Relaxed structures from a DFT study of SiCl2 adsorbed on Si-terminated C54-TiSi2(111) precovered with 17.6 Si per nm²

They can include metastable forms and reference structures, such as a clean host or a free molecule. Learned potentials proposed many of the starting structures, and made any amorphous part.

A slab (Cl2Si73Ti24), relaxed in rev-vdW-DF2 with the first 30 atoms held:
99
Lattice="11.8869 0 0 -3.2621 11.4608 0 0 0 25" pbc="T T F"
Si 0.07 2.651 6
Si 6.014 2.651 6
Si 2.945 6.471 6
Si 8.889 6.471 6
Si -0.123 10.292 6
Si 5.82 10.292 6
Si 3.042 1.896 6.934
Si 8.986 1.896 6.934
Si -0.026 5.716 6.934
Si 5.917 5.716 6.934
Si 2.849 9.536 6.934
Si 8.792 9.536 6.934
Ti 5.072 0.384 7.256
Ti 11.016 0.384 7.256
Ti 2.004 4.204 7.256
Ti 7.947 4.204 7.256
Ti -1.065 8.024 7.256
Ti 4.879 8.024 7.256
Ti -0.968 3.448 8.19
Ti 4.975 3.448 8.19
Ti 1.907 7.269 8.19
Ti 7.85 7.269 8.19
Ti -1.162 11.089 8.19
Ti 4.782 11.089 8.19
Si 1.062 1.936 8.512
Si 7.005 1.936 8.512
Si 3.937 5.757 8.512
Si 9.88 5.757 8.512
Si 0.868 9.577 8.512
Si 6.812 9.577 8.512
Si 3.995 1.218 9.414
Si 9.957 1.211 9.43
Si 0.936 5.033 9.423
Si 6.852 5.011 9.429
Si -2.127 8.853 9.41
Si 3.789 8.859 9.423
Si 2.908 3.468 9.745
Si 8.845 3.481 9.731
Si -0.169 7.28 9.662
Si 5.751 7.289 9.687
Si 2.698 11.12 9.693
Si 8.653 11.09 9.703
Si 5.892 2.67 10.615
Si 2.924 6.548 10.62
Si 8.838 6.486 10.617
Si -0.231 10.303 10.603
Si 5.721 10.319 10.639
Si 0.019 2.725 10.659
Ti 2.042 1.142 11.038
Ti 7.955 1.194 11.031
Ti 7.745 8.768 10.961
Ti -1.024 5.009 11.094
Ti 4.87 4.957 11.07
Ti 1.799 8.837 11.086
Ti 4.905 0.337 11.932
Si 0.935 6.573 11.945
Ti -1.177 8.011 11.877
Ti 10.889 0.372 11.965
Ti 1.899 4.216 11.998
Si 6.808 6.513 11.974
Ti 4.778 7.984 12.013
Si 9.893 2.731 12.116
Ti 7.851 4.193 12.057
Si -2.223 10.297 12.093
Si 3.749 10.396 12.066
Si 3.959 2.7 12.268
Si 0.847 2.011 12.988
Si 6.663 1.909 13.098
Si 6.704 9.68 13.055
Si 3.57 5.911 13.158
Si 0.518 9.611 13.215
Si 9.877 5.828 13.32
Si 8.562 8.036 13.27
Si 8.752 0.476 13.425
Si 2.694 8.363 13.521
Si 2.67 0.354 13.555
Si 5.592 4.119 13.577
Si 0.27 5.351 13.883
Si 7.471 5.814 14.258
Si -2.92 11.157 14.286
Si 10.729 1.618 14.514
Si 9.034 3.39 14.458
Si 3.912 10.352 14.511
Si 5.328 6.759 14.594
Si 3.251 3.485 14.691
Si 0.851 3.341 14.91
Si 1.63 6.946 15.13
Si 6.058 0.846 15.169
Si 5.75 8.962 15.154
Si -1.883 7.738 15.255
Si 3.767 1.238 15.438
Si 6.864 3.053 15.445
Si 8.129 9.235 15.446
Si 0.195 8.857 15.475
Si 9.288 5.475 15.782
Si 3.556 5.628 15.783
Si 0.126 10.842 16.868
Cl -1.679 10.911 17.917
Cl 1.639 10.708 18.303

A slab (Cl2Si73Ti24), relaxed in rev-vdW-DF2 with the first 30 atoms held:
99
Lattice="11.8869 0 0 -3.2621 11.4608 0 0 0 25" pbc="T T F"
Si 0.07 2.651 6
Si 6.014 2.651 6
Si 2.945 6.471 6
Si 8.889 6.471 6
Si -0.123 10.292 6
Si 5.82 10.292 6
Si 3.042 1.896 6.934
Si 8.986 1.896 6.934
Si -0.026 5.716 6.934
Si 5.917 5.716 6.934
Si 2.849 9.536 6.934
Si 8.792 9.536 6.934
Ti 5.072 0.384 7.256
Ti 11.016 0.384 7.256
Ti 2.004 4.204 7.256
Ti 7.947 4.204 7.256
Ti -1.065 8.024 7.256
Ti 4.879 8.024 7.256
Ti -0.968 3.448 8.19
Ti 4.975 3.448 8.19
Ti 1.907 7.269 8.19
Ti 7.85 7.269 8.19
Ti -1.162 11.089 8.19
Ti 4.782 11.089 8.19
Si 1.062 1.936 8.512
Si 7.005 1.936 8.512
Si 3.937 5.757 8.512
Si 9.88 5.757 8.512
Si 0.868 9.577 8.512
Si 6.812 9.577 8.512
Si 4.006 1.185 9.426
Si 9.95 1.187 9.434
Si 0.954 5.042 9.405
Si 6.876 5.023 9.435
Si -2.125 8.819 9.44
Si 3.803 8.847 9.435
Si 2.889 3.441 9.625
Si 8.846 3.452 9.738
Si -0.141 7.276 9.724
Si 5.766 7.278 9.691
Si 8.661 11.065 9.709
Si 2.733 11.115 9.75
Si -0.013 2.685 10.601
Si 5.968 2.696 10.647
Si 2.817 6.506 10.599
Si 8.763 6.492 10.645
Si -0.218 10.306 10.652
Si 5.701 10.304 10.693
Ti -1.069 4.993 10.914
Ti 2 1.15 11.032
Ti 4.862 4.99 11.037
Ti 8.001 1.186 11.099
Ti 1.808 8.839 11.056
Ti 7.755 8.786 11.067
Ti 1.907 4.187 11.834
Ti 4.72 7.984 11.929
Ti 4.912 0.399 11.979
Ti 10.964 0.352 11.965
Si 3.932 2.734 11.967
Ti 7.79 4.196 12.048
Ti -1.13 7.962 11.986
Si 9.949 2.758 12.145
Si 6.757 6.553 12.127
Si -2.186 10.284 12.15
Si 0.958 6.532 12.254
Si 3.761 10.388 12.288
Si 9.711 5.784 13.048
Si 0.851 2.114 13.107
Si 6.888 1.881 13.241
Si -0.107 4.38 13.22
Si 3.499 5.816 13.158
Si 6.617 9.605 13.179
Si 0.611 9.654 13.254
Si 5.555 4.211 13.437
Si 2.659 8.171 13.376
Si 2.773 0.428 13.506
Si 8.988 0.516 13.542
Si 8.586 8.059 13.506
Si 9.302 3.623 14.306
Si 4.342 2.038 14.366
Si 2.567 3.685 14.436
Si 7.472 5.978 14.439
Si 5.289 6.996 14.485
Si -2.391 10.881 14.529
Si -0.494 7.271 14.586
Si 11.166 1.186 14.703
Si 3.918 10.595 14.759
Si 7.141 3.591 15.163
Si 5.797 9.118 15.35
Si -0.904 4.924 15.397
Si 1.791 7.07 15.37
Si 1.849 9.423 15.366
Si 6.291 1.32 15.546
Si -2.288 8.761 15.523
Si 3.651 5.54 15.715
Si 0.61 2.963 15.828
Si 7.637 8.946 16.869
Cl 7.329 7.243 18.038
Cl 7.758 10.57 18.173

A slab (Cl2Si73Ti24), relaxed in rev-vdW-DF2 with the first 30 atoms held:
99
Lattice="11.8869 0 0 -3.2621 11.4608 0 0 0 25" pbc="T T F"
Si 0.07 2.651 6
Si 6.014 2.651 6
Si 2.945 6.471 6
Si 8.889 6.471 6
Si -0.123 10.292 6
Si 5.82 10.292 6
Si 3.042 1.896 6.934
Si 8.986 1.896 6.934
Si -0.026 5.716 6.934
Si 5.917 5.716 6.934
Si 2.849 9.536 6.934
Si 8.792 9.536 6.934
Ti 5.072 0.384 7.256
Ti 11.016 0.384 7.256
Ti 2.004 4.204 7.256
Ti 7.947 4.204 7.256
Ti -1.065 8.024 7.256
Ti 4.879 8.024 7.256
Ti -0.968 3.448 8.19
Ti 4.975 3.448 8.19
Ti 1.907 7.269 8.19
Ti 7.85 7.269 8.19
Ti -1.162 11.089 8.19
Ti 4.782 11.089 8.19
Si 1.062 1.936 8.512
Si 7.005 1.936 8.512
Si 3.937 5.757 8.512
Si 9.88 5.757 8.512
Si 0.868 9.577 8.512
Si 6.812 9.577 8.512
Si 3.997 1.205 9.405
Si 9.96 1.215 9.427
Si 0.929 5.043 9.431
Si 6.856 5.021 9.423
Si -2.135 8.836 9.413
Si 3.791 8.855 9.423
Si 2.883 3.465 9.687
Si 8.854 3.485 9.731
Si -0.149 7.283 9.697
Si 5.746 7.281 9.682
Si 2.704 11.126 9.697
Si 8.646 11.079 9.697
Si 2.891 6.536 10.607
Si 8.842 6.485 10.624
Si -0.226 10.292 10.605
Si 5.706 10.312 10.644
Si 0.001 2.735 10.658
Si 5.954 2.688 10.653
Ti 1.999 1.109 10.977
Ti 7.974 1.188 11.037
Ti 7.732 8.766 10.963
Ti 4.874 4.957 11.059
Ti 1.807 8.846 11.068
Ti -0.996 5.034 11.15
Ti 4.886 0.377 11.912
Ti -1.186 8 11.897
Ti 10.887 0.369 11.969
Si 3.877 2.689 11.998
Ti 1.911 4.217 11.966
Si 6.8 6.518 11.973
Ti 4.768 7.989 12.002
Si 9.902 2.731 12.135
Ti 7.87 4.205 12.061
Si 0.98 6.627 12.098
Si -2.232 10.28 12.079
Si 3.716 10.41 12.109
Si 0.868 1.998 12.961
Si 6.809 1.923 13.126
Si 3.522 5.933 13.131
Si 6.677 9.681 13.052
Si 0.518 9.62 13.19
Si 9.839 5.838 13.328
Si 8.56 8.071 13.297
Si 2.575 0.279 13.515
Si 8.76 0.453 13.471
Si 2.7 8.419 13.521
Si 5.767 4.198 13.63
Si 0.18 5.17 13.855
Si 4.357 1.551 14.326
Si 7.473 5.899 14.296
Si -2.963 11.147 14.299
Si 3.137 3.632 14.402
Si 10.707 1.633 14.486
Si 9.015 3.386 14.495
Si 5.276 6.781 14.579
Si 3.819 10.477 14.564
Si 0.835 3.218 14.953
Si 1.565 6.84 14.973
Si 5.658 9 15.13
Si -1.85 7.806 15.293
Si 6.839 2.755 15.355
Si 0.302 8.81 15.437
Si 8.081 9.232 15.468
Si 9.324 5.5 15.764
Si 3.516 5.61 15.766
Si 5.82 0.559 15.9
Si 1.041 10.507 16.992
Cl 2.598 0.08 17.629
Cl 1.879 9.574 18.658

A slab (Cl2Si73Ti24), relaxed in rev-vdW-DF2 with the first 30 atoms held:
99
Lattice="11.8869 0 0 -3.2621 11.4608 0 0 0 25" pbc="T T F"
Si 0.07 2.651 6
Si 6.014 2.651 6
Si 2.945 6.471 6
Si 8.889 6.471 6
Si -0.123 10.292 6
Si 5.82 10.292 6
Si 3.042 1.896 6.934
Si 8.986 1.896 6.934
Si -0.026 5.716 6.934
Si 5.917 5.716 6.934
Si 2.849 9.536 6.934
Si 8.792 9.536 6.934
Ti 5.072 0.384 7.256
Ti 11.016 0.384 7.256
Ti 2.004 4.204 7.256
Ti 7.947 4.204 7.256
Ti -1.065 8.024 7.256
Ti 4.879 8.024 7.256
Ti -0.968 3.448 8.19
Ti 4.975 3.448 8.19
Ti 1.907 7.269 8.19
Ti 7.85 7.269 8.19
Ti -1.162 11.089 8.19
Ti 4.782 11.089 8.19
Si 1.062 1.936 8.512
Si 7.005 1.936 8.512
Si 3.937 5.757 8.512
Si 9.88 5.757 8.512
Si 0.868 9.577 8.512
Si 6.812 9.577 8.512
Si 3.981 1.217 9.412
Si 9.968 1.204 9.428
Si 0.941 5.033 9.416
Si 6.849 5.011 9.427
Si -2.123 8.841 9.413
Si 3.78 8.851 9.435
Si 8.838 3.463 9.705
Si -0.168 7.275 9.663
Si 5.745 7.291 9.679
Si 2.697 11.116 9.697
Si 8.66 11.085 9.697
Si 2.913 3.477 9.761
Si 5.878 2.657 10.61
Si 8.843 6.478 10.644
Si -0.223 10.298 10.609
Si 5.727 10.318 10.645
Si 0.053 2.744 10.67
Si 2.908 6.541 10.662
Ti 7.743 8.774 10.931
Ti 7.957 1.192 11.011
Ti -1.064 4.988 10.986
Ti 2.05 1.145 11.059
Ti 4.873 4.953 11.087
Ti 1.795 8.812 11.14
Ti 4.895 0.314 11.936
Ti 10.912 0.401 11.945
Si 6.817 6.479 11.94
Ti -1.18 8.026 11.892
Ti 7.783 4.138 11.984
Si 0.852 6.52 11.992
Ti 4.82 7.992 12.011
Si 9.889 2.764 12.057
Ti 1.952 4.247 12.058
Si -2.228 10.322 12.079
Si 3.752 10.392 12.065
Si 3.982 2.682 12.28
Si 0.852 2.091 13.003
Si 6.672 1.848 13.079
Si 6.779 9.701 13.068
Si 8.519 7.991 13.198
Si 3.727 5.935 13.263
Si 0.54 9.576 13.279
Si 8.793 0.482 13.39
Si -1.209 5.831 13.399
Si 2.669 0.358 13.587
Si 5.613 4.119 13.575
Si 2.797 8.396 13.584
Si 7.726 5.841 14.149
Si 0.951 5.601 14.242
Si 9.19 3.626 14.323
Si -2.914 11.169 14.284
Si 10.729 1.644 14.483
Si 4.023 10.383 14.516
Si 5.595 6.723 14.626
Si 3.414 3.431 14.785
Si 1.033 3.397 14.947
Si -1.608 7.753 14.879
Si 6.181 0.868 15.238
Si 5.838 8.962 15.156
Si 7.036 3.085 15.306
Si 3.877 1.195 15.445
Si 8.243 9.179 15.38
Si 2.102 7.195 15.516
Si 0.359 8.891 15.582
Si 9.537 5.561 15.74
Si 3.923 5.588 15.854
Si 0.15 10.879 16.927
Cl -1.704 10.984 17.875
Cl 1.597 10.787 18.428
